Relaxed structures from a DFT study of these cases:
- a Ga dangling bond (backed by two As and one O) with added F near the interface of Al2O3 on cation-terminated In0.5Ga0.5As(001)
- a Ga dangling bond (backed by two As and one O) near the interface of Al2O3 on cation-terminated In0.5Ga0.5As(001)

They can include metastable forms and reference structures, such as a clean host or a free molecule. Learned potentials proposed many of the starting structures, and made any amorphous part.

A periodic cell (Al58As48FGa28HIn28O98, charge +1, net moment 1 μB), relaxed in r2SCAN:
262
Lattice="11.849 0 0 0 11.7451 0 0.4268 0.5867 31.418" pbc="T T T"
In 0.472 0.122 0.045
In 6.543 5.627 0.011
Ga 9.111 3.136 0.095
O 7.886 10.603 0.128
Ga 2.664 3.313 0.233
In 11.449 6.609 0.266
In 6.144 0.071 0.448
Ga 8.987 9.285 0.838
Ga 2.925 9.182 0.859
As 4.394 4.75 1.515
As 7.663 1.816 1.661
As 10.273 4.721 1.661
As 7.552 7.472 1.742
As 1.694 1.669 1.826
As 1.564 7.475 1.831
As 10.56 10.79 1.882
As 4.44 10.642 2.011
In 0.066 3.228 3.114
In 5.939 3.279 3.071
Ga 9.036 0.374 3.226
Ga 3.124 6.092 3.189
Ga 8.902 6.084 3.243
In 6.021 8.969 3.275
In 0.097 9.125 3.309
Ga 3.022 0.358 3.398
As 1.706 4.644 4.633
As 7.651 10.549 4.626
As 4.476 1.815 4.719
As 10.325 1.854 4.714
As 7.538 4.638 4.692
As 4.353 7.607 4.732
As 10.312 7.588 4.676
As 1.701 10.553 4.794
In 6.053 0.258 6.134
In 0.112 6.138 6.117
Ga 8.975 9.088 6.14
In 11.905 0.323 6.162
Ga 3.055 3.232 6.167
Ga 8.939 3.242 6.191
In 5.994 6.148 6.171
Ga 3.046 9.091 6.237
As 7.607 1.74 7.646
As 1.686 1.766 7.63
As 4.398 4.692 7.646
As 10.338 4.705 7.62
As 1.665 7.609 7.647
As 7.598 7.64 7.619
As 4.435 10.575 7.641
As 10.322 10.565 7.616
Ga 3.049 0.293 9.102
Ga 8.975 0.275 9.114
In 6.007 3.223 9.112
In 11.924 3.224 9.108
Ga 3.039 6.151 9.112
Ga 8.979 6.178 9.087
In 6.005 9.092 9.124
In 11.905 9.092 9.1
As 1.655 10.572 10.547
As 10.342 1.742 10.581
As 4.404 1.764 10.572
As 1.654 4.719 10.57
As 7.616 4.718 10.555
As 4.412 7.597 10.576
As 10.334 7.613 10.585
As 7.611 10.554 10.579
In 6.043 0.323 12.043
Ga 3.024 3.249 12.012
Ga 8.987 3.256 12.024
Ga 2.996 9.062 11.986
In 11.932 0.275 12.086
In 6.04 6.167 12.087
In 11.933 6.167 12.106
Ga 8.955 9.065 12.051
As 4.386 10.53 13.362
As 1.65 1.84 13.489
As 7.627 1.836 13.492
As 4.4 4.684 13.49
As 10.309 10.51 13.507
As 10.353 4.665 13.559
As 7.644 7.612 13.586
As 1.661 7.67 13.562
Ga 3.066 0.292 14.768
Ga 8.986 0.319 14.907
In 5.976 9.168 14.915
In 5.949 3.209 15.007
Ga 3.043 6.143 14.962
In 11.941 3.25 15.125
Ga 9.016 6.097 15.083
In 11.8 9.018 15.088
As 1.603 10.723 16.221
As 4.496 1.493 16.338
As 7.448 10.803 16.313
As 4.495 7.586 16.39
As 10.396 1.592 16.499
As 7.608 4.585 16.516
As 1.756 4.744 16.514
As 10.366 7.471 16.691
Ga 2.883 9.058 17.424
Ga 8.751 9.154 17.514
Ga 3.077 2.941 17.641
In 6.408 6.482 17.83
Ga 8.817 2.826 17.897
In 0.449 0.495 18.059
O 1.509 8.003 18.153
In 6.083 0.425 18.32
In 0.429 6.198 18.345
O 7.374 8.204 18.399
O 1.635 2.147 18.585
O 7.877 1.551 18.922
O 4.357 3.35 18.941
F 9.757 3.941 18.946
O 2.811 10.032 19.091
O 8.754 10.207 19.127
O 3.423 6.052 19.506
O 4.326 0.722 19.592
Al 1.352 8.984 19.597
O 5.738 10.288 19.674
O 0.8 4.656 19.78
Al 4.611 4.852 19.795
O 6.108 5.84 19.804
Al 7.233 9.333 19.781
O 11.5 9.346 19.828
O 11.69 11.771 19.974
Al 1.181 2.979 20.077
Al 10.209 10.667 20.139
Al 4.041 10.805 20.149
O 11.807 6.974 20.472
Al 4.396 2.26 20.587
Al 8.047 1.498 20.755
O 11.502 2.515 20.81
O 6.298 2.207 20.891
O 2.284 8.325 20.948
Al 3.138 6.829 20.995
O 9.604 0.512 21.114
O 2.633 2.94 21.093
O 7.216 8.235 21.202
Al 0.5 5.534 21.262
Al 11.018 8.357 21.34
O 4.788 4.034 21.377
Al 6.234 6.729 21.374
O 9.605 9.562 21.415
O 8.586 3.11 21.508
Al 11.45 0.876 21.654
O 3.212 10.624 21.797
Al 10.323 3.31 21.908
Al 6.742 3.699 21.909
O 7.374 11.931 21.91
O 2.167 5.681 21.999
O 4.586 6.947 21.991
O 4.333 1.193 22.168
O 10.996 4.925 22.232
O 1.28 0.932 22.39
Al 3.101 4.091 22.442
O 6.959 5.449 22.365
O 9.917 7.405 22.471
Al 8.516 8.569 22.504
O 0.359 9.065 22.517
Al 2.178 9.254 22.47
Al 6.014 1.089 22.609
Al 9.003 11.501 22.81
Al 2.899 12.108 22.826
O 10.884 11.453 23.035
O 11.034 2.321 23.223
O 6.541 2.701 23.355
Al 10.308 6.039 23.487
O 1.631 3.761 23.604
O 2.906 8.108 23.636
O 4.189 4.758 23.699
O 8.572 9.976 23.677
Al 1.075 2.072 23.788
Al 3.832 6.567 23.805
O 7.625 7.697 23.834
Al 11.831 10.234 23.818
O 8.854 1.179 23.947
Al 7.303 5.995 24.05
O 1.817 10.342 24.066
O 8.98 5.186 24.242
O 6.194 0.463 24.375
O 2.828 1.299 24.358
O 11.782 6.372 24.437
Al 7.349 1.788 24.605
Al 1.209 5.117 24.731
O 5.305 6.809 24.741
Al 10.338 1.682 24.883
Al 8.195 8.946 25.103
Al 2.427 8.99 25.1
O 12.116 1.46 25.226
Al 5.067 4.66 25.245
O 11.044 9.559 25.235
O 6.829 4.788 25.253
O 2.659 5.946 25.256
O 6.375 9.546 25.397
O 9.492 7.57 25.557
Al 8.564 4.143 25.707
Al 11.426 7.776 25.704
O 10.262 3.357 25.773
Al 3.719 1.469 25.883
Al 5.418 8.16 25.897
Al 6.098 11.228 25.851
O 4.654 3.031 25.969
O 7.85 2.524 26.076
O 1.268 8.319 26.216
O 3.751 8.762 26.221
O 9.773 0.5 26.265
O 1.059 4.308 26.31
O 4.594 11.807 26.543
O 8.611 9.703 26.702
Al 10.305 10.509 26.696
Al 0.76 1.052 26.834
O 4.559 5.361 26.913
Al 2.645 5.108 27.021
O 11.162 6.567 27.049
O 2.416 1.493 27.122
Al 11.439 3.668 27.084
Al 9.398 6.65 27.056
O 6.592 7.474 27.089
O 12.117 11.178 27.059
O 6.966 12.051 27.206
O 8.755 5.034 27.258
Al 8.482 1.27 27.358
Al 2.62 8.098 27.599
Al 4.883 3.664 27.739
O 11.574 2.074 27.869
O 1.942 6.454 27.987
Al 7.649 8.834 28.038
Al 5.62 6.331 28.131
O 3.127 3.812 28.214
O 10.838 9.452 28.212
Al 12.13 6.207 28.444
O 4.185 7.563 28.414
Al 5.431 12.105 28.351
O 4.935 2.093 28.475
O 8.845 2.655 28.545
O 6.297 4.61 28.48
O 8.882 7.458 28.471
O 6.079 9.713 28.454
Al 12.226 10.42 28.617
Al 8.042 4.21 28.718
O 11.764 4.497 28.686
O 1.973 9.526 28.694
Al 3.101 1.955 28.753
O 9.248 12.037 28.81
O 3.727 11.903 29.148
Al 10.554 1.425 29.215
Al 5.209 8.567 29.437
Al 10.009 8.473 29.459
O 8.453 9.493 29.532
O 11.451 7.182 29.68
O 11.756 11.78 29.716
O 6.199 7.113 29.753
Al 3.036 10.475 29.763
Al 8.083 11.153 29.781
O 6.532 12.03 29.831
O 1.745 2.14 29.925
Al 0.65 3.539 30.014
O 8.343 4.743 30.438
O 10.906 2.679 30.573
O 4.192 9.384 30.593
H 4.154 3.268 30.699
O 1.491 4.654 31.076
O 10.476 8.811 31.185
O 2.147 10.784 31.253

A periodic cell (Al58As48FGa28HIn28O98, charge +2), relaxed in r2SCAN:
262
Lattice="11.849 0 0 0 11.7451 0 0.4268 0.5867 31.418" pbc="T T T"
In 0.472 0.121 0.028
In 6.551 5.617 -0.002
Ga 9.117 3.13 0.088
O 7.883 10.601 0.124
Ga 2.658 3.307 0.217
In 11.459 6.604 0.256
In 6.144 0.071 0.438
Ga 8.99 9.284 0.822
Ga 2.929 9.182 0.852
As 4.396 4.747 1.507
As 7.667 1.811 1.659
As 10.277 4.72 1.656
As 7.558 7.466 1.732
As 1.698 1.661 1.82
As 1.571 7.471 1.826
As 10.561 10.79 1.875
As 4.444 10.643 2.01
In 0.069 3.225 3.103
In 5.942 3.279 3.062
Ga 9.038 0.371 3.224
Ga 3.13 6.088 3.185
Ga 8.908 6.083 3.238
In 6.028 8.964 3.262
In 0.101 9.122 3.296
Ga 3.025 0.356 3.397
As 1.707 4.64 4.625
As 7.651 10.545 4.621
As 4.477 1.819 4.714
As 10.328 1.856 4.708
As 7.543 4.636 4.686
As 4.357 7.609 4.724
As 10.313 7.592 4.668
As 1.703 10.547 4.788
In 6.055 0.258 6.128
In 0.115 6.136 6.11
Ga 8.978 9.088 6.143
In 11.908 0.322 6.155
Ga 3.057 3.232 6.17
Ga 8.942 3.243 6.192
In 5.998 6.148 6.165
Ga 3.05 9.087 6.238
As 7.607 1.739 7.641
As 1.686 1.764 7.625
As 4.399 4.699 7.641
As 10.338 4.712 7.615
As 1.665 7.606 7.642
As 7.598 7.639 7.615
As 4.434 10.58 7.635
As 10.322 10.571 7.612
Ga 3.049 0.294 9.109
Ga 8.977 0.278 9.12
In 6.009 3.226 9.111
In 11.927 3.228 9.106
Ga 3.04 6.152 9.12
Ga 8.98 6.18 9.095
In 6.007 9.095 9.124
In 11.906 9.093 9.099
As 1.651 10.574 10.545
As 4.402 1.771 10.568
As 10.341 1.753 10.576
As 1.652 4.722 10.57
As 7.612 4.721 10.553
As 4.409 7.606 10.572
As 10.334 7.62 10.583
As 7.609 10.557 10.577
In 6.043 0.328 12.047
Ga 3.025 3.252 12.023
Ga 8.988 3.261 12.032
Ga 2.992 9.066 11.995
In 11.93 0.282 12.09
In 6.039 6.173 12.091
In 11.932 6.171 12.113
Ga 8.954 9.069 12.061
As 4.383 10.538 13.359
As 1.646 1.846 13.491
As 7.623 1.842 13.49
As 4.396 4.694 13.49
As 10.307 10.52 13.508
As 10.349 4.673 13.561
As 7.641 7.617 13.586
As 1.657 7.674 13.564
Ga 3.065 0.296 14.78
Ga 8.983 0.328 14.919
In 5.971 9.175 14.921
In 5.952 3.221 15.014
Ga 3.04 6.148 14.977
In 11.938 3.256 15.136
Ga 9.014 6.104 15.097
In 11.797 9.027 15.097
As 1.6 10.728 16.224
As 4.498 1.503 16.334
As 7.437 10.814 16.313
As 4.494 7.594 16.392
As 10.396 1.597 16.503
As 7.605 4.594 16.522
As 1.751 4.747 16.518
As 10.364 7.483 16.693
Ga 2.88 9.061 17.432
Ga 8.745 9.165 17.525
Ga 3.077 2.943 17.655
In 6.405 6.49 17.843
Ga 8.818 2.832 17.908
In 0.451 0.494 18.074
O 1.504 8.008 18.152
In 6.083 0.433 18.346
In 0.43 6.202 18.367
O 7.369 8.215 18.403
O 1.632 2.15 18.586
O 7.881 1.553 18.924
O 4.361 3.354 18.94
F 9.762 3.961 18.934
O 2.807 10.036 19.091
O 8.749 10.219 19.127
O 3.423 6.054 19.504
O 4.316 0.727 19.586
Al 1.347 8.987 19.601
O 5.738 10.3 19.675
O 0.803 4.656 19.785
Al 4.611 4.853 19.8
O 6.107 5.841 19.808
Al 7.232 9.341 19.792
O 11.493 9.346 19.824
O 11.69 11.771 19.98
Al 1.179 2.978 20.084
Al 10.207 10.671 20.146
Al 4.036 10.81 20.153
O 11.806 6.972 20.469
Al 4.395 2.26 20.595
Al 8.048 1.497 20.762
O 11.496 2.516 20.806
O 6.297 2.203 20.886
O 2.282 8.325 20.946
Al 3.138 6.83 20.996
O 9.603 0.511 21.116
O 2.634 2.94 21.094
O 7.212 8.237 21.204
Al 0.5 5.534 21.27
Al 11.013 8.356 21.34
O 4.788 4.031 21.378
Al 6.234 6.73 21.381
O 9.598 9.559 21.412
O 8.585 3.11 21.505
Al 11.446 0.882 21.666
O 3.208 10.622 21.795
Al 10.321 3.312 21.91
Al 6.741 3.696 21.91
O 7.372 11.926 21.909
O 2.167 5.681 21.998
O 4.585 6.945 21.992
O 4.333 1.184 22.165
O 10.994 4.925 22.235
O 1.28 0.933 22.39
Al 3.099 4.091 22.446
O 6.959 5.445 22.365
O 9.915 7.404 22.469
Al 8.514 8.567 22.508
O 0.357 9.065 22.512
Al 2.176 9.252 22.471
Al 6.012 1.082 22.614
Al 9.001 11.499 22.815
Al 2.897 12.103 22.829
O 10.881 11.45 23.037
O 11.033 2.313 23.216
O 6.539 2.695 23.353
Al 10.306 6.041 23.491
O 1.628 3.761 23.603
O 2.904 8.105 23.636
O 4.189 4.756 23.699
O 8.572 9.973 23.68
Al 1.079 2.071 23.791
Al 3.83 6.565 23.808
O 7.622 7.693 23.834
Al 11.83 10.232 23.818
O 8.85 1.179 23.947
Al 7.305 5.99 24.05
O 1.818 10.341 24.063
O 8.98 5.182 24.241
O 6.193 0.46 24.376
O 2.829 1.3 24.357
O 11.784 6.373 24.435
Al 7.345 1.787 24.609
Al 1.209 5.117 24.732
O 5.305 6.803 24.744
Al 10.338 1.677 24.881
Al 8.194 8.941 25.105
Al 2.428 8.99 25.1
O 12.115 1.459 25.225
Al 5.068 4.661 25.245
O 11.044 9.555 25.235
O 6.83 4.783 25.253
O 2.66 5.944 25.258
O 6.375 9.542 25.399
O 9.492 7.565 25.554
Al 8.565 4.138 25.705
Al 11.428 7.774 25.703
O 10.261 3.352 25.769
Al 3.72 1.468 25.883
Al 5.418 8.156 25.898
Al 6.096 11.223 25.852
O 4.655 3.03 25.97
O 7.849 2.52 26.08
O 1.27 8.318 26.216
O 3.753 8.76 26.221
O 9.773 0.495 26.262
O 1.059 4.306 26.311
O 4.593 11.806 26.545
O 8.613 9.697 26.704
Al 10.306 10.504 26.695
Al 0.76 1.05 26.833
O 4.56 5.359 26.916
Al 2.646 5.105 27.021
O 11.163 6.565 27.045
O 2.415 1.492 27.121
Al 11.438 3.665 27.08
Al 9.399 6.644 27.052
O 6.594 7.471 27.09
O 12.116 11.176 27.057
O 6.964 12.046 27.206
O 8.76 5.027 27.257
Al 8.482 1.261 27.354
Al 2.622 8.096 27.597
Al 4.885 3.662 27.738
O 11.576 2.073 27.871
O 1.945 6.451 27.988
Al 7.654 8.825 28.039
Al 5.622 6.327 28.13
O 3.127 3.81 28.216
O 10.841 9.447 28.211
Al 5.429 12.106 28.347
Al 12.132 6.204 28.437
O 4.187 7.563 28.414
O 4.936 2.093 28.477
O 8.859 2.646 28.548
O 6.302 4.606 28.481
O 8.885 7.45 28.471
O 6.089 9.711 28.462
Al 12.225 10.418 28.614
Al 3.102 1.954 28.749
Al 8.047 4.201 28.712
O 11.761 4.496 28.683
O 1.972 9.524 28.694
O 9.244 12.026 28.805
O 3.726 11.903 29.15
Al 10.54 1.429 29.206
Al 5.211 8.565 29.436
Al 10.014 8.466 29.456
O 8.458 9.482 29.54
O 11.453 7.175 29.677
O 11.751 11.78 29.713
O 6.199 7.108 29.754
Al 3.036 10.473 29.76
Al 8.077 11.142 29.771
O 6.53 12.03 29.829
O 1.751 2.143 29.931
Al 0.648 3.537 30.005
O 8.346 4.734 30.437
O 10.907 2.675 30.575
O 4.194 9.384 30.593
H 4.163 3.278 30.695
O 1.482 4.649 31.08
O 10.485 8.805 31.184
O 2.148 10.782 31.253

A periodic cell (Al58As48FGa28HIn28O98), relaxed in r2SCAN:
262
Lattice="11.849 0 0 0 11.7451 0 0.4268 0.5867 31.418" pbc="T T T"
In 6.536 5.635 0.024
In 0.468 0.122 0.061
Ga 9.106 3.141 0.104
O 7.888 10.605 0.131
Ga 2.669 3.318 0.245
In 11.439 6.615 0.276
In 6.144 0.073 0.457
Ga 2.92 9.183 0.865
Ga 8.985 9.286 0.852
As 4.394 4.75 1.522
As 7.66 1.821 1.665
As 10.27 4.721 1.667
As 1.691 1.675 1.831
As 1.56 7.478 1.835
As 7.546 7.478 1.751
As 10.56 10.789 1.891
As 4.438 10.642 2.013
In 0.065 3.231 3.127
In 5.938 3.281 3.084
Ga 9.035 0.377 3.231
Ga 3.12 6.095 3.195
Ga 8.898 6.086 3.249
In 6.015 8.975 3.29
In 0.096 9.126 3.323
Ga 3.021 0.361 3.4
As 1.706 4.648 4.641
As 7.652 10.552 4.633
As 4.477 1.811 4.726
As 10.325 1.852 4.721
As 7.536 4.642 4.7
As 4.351 7.604 4.739
As 10.312 7.584 4.683
As 1.701 10.559 4.8
In 6.052 0.258 6.141
In 0.112 6.138 6.125
Ga 8.975 9.087 6.139
In 11.904 0.323 6.171
Ga 3.055 3.231 6.166
Ga 8.938 3.241 6.191
In 5.992 6.149 6.178
Ga 3.044 9.093 6.236
As 1.687 1.768 7.636
As 10.339 4.699 7.625
As 7.599 7.642 7.625
As 4.436 10.57 7.646
As 10.322 10.559 7.621
As 7.607 1.741 7.652
As 4.399 4.686 7.652
As 1.667 7.611 7.653
Ga 3.05 0.291 9.093
Ga 8.975 0.273 9.106
In 6.007 3.22 9.113
In 11.923 3.222 9.11
Ga 3.04 6.149 9.103
Ga 8.981 6.175 9.078
In 6.005 9.09 9.125
In 11.906 9.091 9.101
As 1.659 10.571 10.549
As 10.342 1.734 10.584
As 4.405 1.755 10.575
As 1.658 4.718 10.572
As 7.619 4.717 10.557
As 4.414 7.589 10.579
As 10.335 7.605 10.587
As 7.614 10.554 10.582
In 6.045 0.317 12.037
Ga 3.025 3.243 11.999
Ga 8.988 3.25 12.013
Ga 3 9.059 11.974
Ga 8.957 9.059 12.037
In 11.933 0.27 12.08
In 6.041 6.161 12.081
In 11.935 6.162 12.098
As 4.391 10.521 13.364
As 1.655 1.835 13.489
As 7.629 1.832 13.493
As 4.402 4.674 13.489
As 10.31 10.502 13.506
As 10.357 4.656 13.558
As 7.646 7.608 13.585
As 1.664 7.667 13.56
Ga 3.069 0.286 14.754
Ga 8.988 0.311 14.894
Ga 3.045 6.138 14.945
In 5.98 9.159 14.908
In 5.949 3.201 14.999
In 11.945 3.243 15.115
Ga 9.018 6.091 15.065
In 11.803 9.013 15.077
As 1.608 10.717 16.218
As 4.493 1.486 16.338
As 7.456 10.793 16.313
As 4.495 7.578 16.388
As 10.397 1.585 16.496
As 7.612 4.579 16.511
As 1.76 4.742 16.508
As 10.367 7.462 16.686
Ga 2.885 9.052 17.417
Ga 8.754 9.144 17.505
Ga 3.076 2.94 17.629
In 6.41 6.474 17.817
Ga 8.818 2.821 17.886
In 0.45 0.493 18.047
O 1.514 7.997 18.156
In 6.083 0.419 18.295
In 0.425 6.194 18.323
O 7.378 8.194 18.397
O 1.637 2.143 18.584
O 7.873 1.55 18.92
O 4.354 3.347 18.942
F 9.752 3.926 18.955
O 2.812 10.027 19.093
O 8.756 10.196 19.128
O 3.424 6.051 19.508
O 4.333 0.716 19.597
Al 1.355 8.98 19.594
O 5.736 10.275 19.676
O 0.798 4.657 19.775
Al 4.613 4.85 19.79
O 6.109 5.838 19.802
Al 7.233 9.326 19.771
O 11.504 9.346 19.831
O 11.69 11.77 19.97
Al 1.182 2.98 20.07
Al 10.21 10.663 20.133
Al 4.045 10.8 20.145
O 11.809 6.977 20.476
Al 4.395 2.259 20.579
Al 8.047 1.499 20.747
O 11.507 2.514 20.812
O 6.298 2.21 20.894
Al 3.139 6.83 20.994
O 2.285 8.326 20.952
O 9.605 0.513 21.112
O 2.631 2.941 21.092
O 7.221 8.233 21.2
Al 0.502 5.535 21.255
Al 11.022 8.358 21.341
O 4.788 4.036 21.376
Al 6.235 6.729 21.368
O 9.611 9.566 21.421
O 8.587 3.109 21.509
Al 11.454 0.87 21.642
O 3.215 10.627 21.8
Al 10.325 3.308 21.906
Al 6.743 3.7 21.907
O 7.375 11.934 21.91
O 2.168 5.682 21.999
O 4.588 6.95 21.992
O 4.334 1.202 22.17
O 10.998 4.924 22.229
O 1.28 0.932 22.39
Al 3.104 4.092 22.438
O 6.961 5.45 22.363
O 9.917 7.407 22.473
Al 8.517 8.571 22.502
O 0.36 9.066 22.521
Al 2.179 9.258 22.471
Al 6.016 1.096 22.603
Al 9.006 11.502 22.804
Al 2.902 12.114 22.823
O 10.887 11.456 23.034
O 11.035 2.329 23.229
O 6.543 2.706 23.356
Al 10.311 6.038 23.483
O 1.633 3.761 23.605
O 2.906 8.11 23.638
O 4.19 4.761 23.699
O 8.571 9.978 23.677
Al 1.07 2.074 23.786
Al 3.831 6.569 23.802
O 7.625 7.698 23.835
Al 11.83 10.237 23.819
O 8.857 1.178 23.946
Al 7.31 5.996 24.046
O 1.815 10.343 24.071
O 8.983 5.187 24.241
O 6.196 0.466 24.372
O 2.828 1.301 24.358
O 11.781 6.372 24.439
Al 7.352 1.788 24.601
Al 1.209 5.116 24.73
O 5.3 6.813 24.744
Al 10.338 1.685 24.884
Al 8.193 8.948 25.102
Al 2.424 8.991 25.101
O 12.116 1.459 25.226
Al 5.067 4.669 25.246
O 11.042 9.561 25.237
O 6.829 4.795 25.252
O 2.657 5.947 25.256
O 6.372 9.549 25.396
O 9.491 7.573 25.56
Al 8.563 4.146 25.71
Al 11.424 7.776 25.706
O 10.261 3.361 25.776
Al 6.098 11.232 25.85
Al 3.718 1.473 25.883
Al 5.415 8.164 25.9
O 4.653 3.038 25.967
O 7.851 2.526 26.07
O 1.266 8.32 26.217
O 3.748 8.765 26.224
O 9.771 0.502 26.266
O 1.057 4.309 26.311
O 4.593 11.811 26.538
O 8.608 9.707 26.699
Al 10.304 10.512 26.698
Al 0.761 1.054 26.836
O 4.557 5.366 26.914
Al 2.643 5.111 27.022
O 2.415 1.496 27.122
Al 11.439 3.67 27.088
O 11.161 6.569 27.052
Al 9.396 6.654 27.059
O 6.59 7.477 27.089
O 12.117 11.18 27.062
O 6.966 12.054 27.204
O 8.751 5.04 27.259
Al 8.482 1.275 27.361
Al 2.618 8.101 27.602
Al 4.882 3.667 27.738
O 11.57 2.073 27.868
O 1.938 6.456 27.987
Al 7.645 8.84 28.037
Al 5.619 6.335 28.135
O 3.126 3.814 28.212
O 10.836 9.455 28.212
O 4.183 7.565 28.415
O 6.07 9.716 28.447
Al 5.433 12.106 28.354
O 4.935 2.094 28.47
O 8.832 2.662 28.54
O 6.293 4.614 28.479
Al 12.127 6.209 28.451
O 8.879 7.465 28.471
Al 12.224 10.422 28.621
Al 8.038 4.217 28.724
O 11.765 4.498 28.688
O 1.972 9.529 28.694
Al 3.1 1.958 28.757
O 9.251 12.045 28.813
O 3.727 11.904 29.146
Al 10.564 1.421 29.223
Al 5.206 8.57 29.438
Al 10.005 8.478 29.463
O 8.448 9.502 29.526
O 11.448 7.187 29.683
O 11.758 11.779 29.72
O 6.199 7.117 29.753
Al 3.036 10.479 29.767
Al 8.088 11.161 29.788
O 6.533 12.032 29.833
O 1.737 2.136 29.919
Al 0.651 3.54 30.021
O 8.341 4.75 30.439
O 10.904 2.681 30.572
O 4.19 9.386 30.592
H 4.141 3.262 30.695
O 1.498 4.657 31.07
O 10.468 8.818 31.184
O 2.146 10.787 31.252
